Relaxed crystal structures

Co(IO3)2 (P21), relaxed in r2SCAN:
{"group": "P2_1", "cell": {"a": 5.505, "b": 5.097, "c": 9.442, "beta": 90.24}, "sites": [["Co", "2a", 0.2331, 0, 0.2461], ["I", "2a", 0.2613, 0.4339, 0.5677], ["I", "2a", 0.2679, 0.9116, 0.901], ["O", "2a", 0.0163, 0.7681, 0.376], ["O", "2a", 0.0882, 0.7143, 0.7773], ["O", "2a", 0.1491, 0.7864, 0.0679], ["O", "2a", 0.3383, 0.2196, 0.4196], ["O", "2a", 0.4491, 0.2242, 0.1046], ["O", "2a", 0.4664, 0.2816, 0.6963]]}

Fe(IO3)3 (P63), relaxed in r2SCAN:
{"group": "P6_3", "cell": {"a": 9.482, "c": 4.904}, "sites": [["Fe", "2b", "1/3", "2/3", 0.088], ["I", "6c", -0.0108, 0.3109, -0.0257], ["O", "6c", 0.0286, 0.2142, 0.693], ["O", "6c", 0.1282, 0.527, 0.874], ["O", "6c", 0.7957, 0.2749, 0.8398]]}

NaMnIO6 (P312), relaxed in r2SCAN:
{"group": "P312", "cell": {"a": 5.006, "c": 5.146}, "sites": [["Na", "1a", 0, 0, 0], ["Mn", "1d", "1/3", "2/3", 0.5], ["I", "1f", "2/3", "1/3", 0.5], ["O", "6l", 0.3752, 0.0017, 0.2959]]}

Na2FeIO6 (P21/c), relaxed in HSE06:
{"group": "P2_1/n", "cell": {"a": 5.339, "b": 5.383, "c": 7.581, "beta": 90.01}, "sites": [["I", "2a", 0, 0, 0], ["Fe", "2d", 0, 0, 0.5], ["Na", "4e", 0.5059, 0.9697, 0.2499], ["O", "4e", 0.0721, 0.0148, 0.2405], ["O", "4e", 0.7211, 0.2029, 0.0367], ["O", "4e", 0.1995, 0.2792, 0.9627]]}

Na2CuIO6 (P21/c), relaxed in r2SCAN:
{"group": "P2_1/n", "cell": {"a": 5.309, "b": 5.369, "c": 7.53, "beta": 90.29}, "sites": [["I", "2a", 0, 0, 0], ["Cu", "2d", 0, 0, 0.5], ["Na", "4e", 0.5107, 0.9539, 0.2485], ["O", "4e", 0.089, 0.0217, 0.2421], ["O", "4e", 0.7122, 0.1974, 0.0443], ["O", "4e", 0.1933, 0.2867, 0.9535]]}

K2FeIO6 (R3), relaxed in r2SCAN:
{"group": "R3", "cell": {"a": 5.327, "c": 18.027}, "sites": [["I", "3a", 0, 0, 0.164], ["Fe", "3a", 0, 0, 0.8379], ["K", "3a", 0, 0, 0.3604], ["K", "3a", 0, 0, 0.6441], ["O", "9b", 0.3077, 0.0443, 0.2266], ["O", "9b", 0.6511, 0.9247, 0.7716]]}

K2FeIO6 (P-3m1), relaxed in r2SCAN:
{"group": "P-3m1", "cell": {"a": 5.616, "c": 18.474}, "sites": [["I", "1a", 0, 0, 0], ["I", "2d", "1/3", "2/3", 0.2577], ["I", "1b", 0, 0, 0.5], ["Fe", "2c", 0, 0, 0.1468], ["Fe", "2d", "2/3", "1/3", 0.3771], ["K", "2d", "1/3", "2/3", 0.0581], ["K", "2d", "2/3", "1/3", 0.1745], ["K", "2c", 0, 0, 0.3191], ["K", "2d", "1/3", "2/3", 0.4402], ["O", "6i", 0.85, 0.15, 0.064], ["O", "6i", 0.175, 0.825, 0.1977], ["O", "6i", 0.4939, 0.5061, 0.3153], ["O", "6i", 0.8401, 0.1599, 0.441]]}

K2FeIO6 (R-3m), relaxed in r2SCAN:
{"group": "R-3m", "cell": {"a": 5.645, "c": 41.839}, "sites": [["I", "3a", 0, 0, 0], ["I", "6c", 0, 0, 0.2198], ["Fe", "6c", 0, 0, 0.0648], ["Fe", "3b", 0, 0, 0.5], ["K", "6c", 0, 0, 0.3078], ["K", "6c", 0, 0, 0.4103], ["K", "6c", 0, 0, 0.1403], ["O", "18h", 0.1493, 0.8507, 0.0282], ["O", "18h", 0.8247, 0.1753, 0.0871], ["O", "18h", 0.5064, 0.4936, 0.139]]}

Mn(IO3)2 (P21), relaxed in r2SCAN:
{"group": "P2_1", "cell": {"a": 5.62, "b": 5.107, "c": 9.677, "beta": 90.3}, "sites": [["Mn", "2a", 0.233, 0, 0.2445], ["I", "2a", 0.2622, 0.4306, 0.5671], ["I", "2a", 0.268, 0.9144, 0.8992], ["O", "2a", 0.0103, 0.7663, 0.3787], ["O", "2a", 0.0936, 0.7165, 0.7787], ["O", "2a", 0.1542, 0.7861, 0.0616], ["O", "2a", 0.3357, 0.2228, 0.4205], ["O", "2a", 0.4535, 0.2319, 0.1072], ["O", "2a", 0.4635, 0.2764, 0.6914]]}

K2FeIO6 (P-31c), relaxed in r2SCAN:
{"group": "P-31c", "cell": {"a": 5.312, "c": 11.961}, "sites": [["I", "2a", 0, 0, 0.25], ["Fe", "2d", "2/3", "1/3", 0.25], ["K", "4f", "1/3", "2/3", 0.4653], ["O", "12i", 0.3139, 0.0512, 0.3416]]}

K2FeIO6 (P-3m1), relaxed in r2SCAN:
{"group": "P-3m1", "cell": {"a": 5.997, "c": 5.262}, "sites": [["I", "1a", 0, 0, 0], ["Fe", "1b", 0, 0, 0.5], ["K", "2d", "2/3", "1/3", 0.1905], ["O", "6i", 0.1422, 0.8578, 0.2248]]}
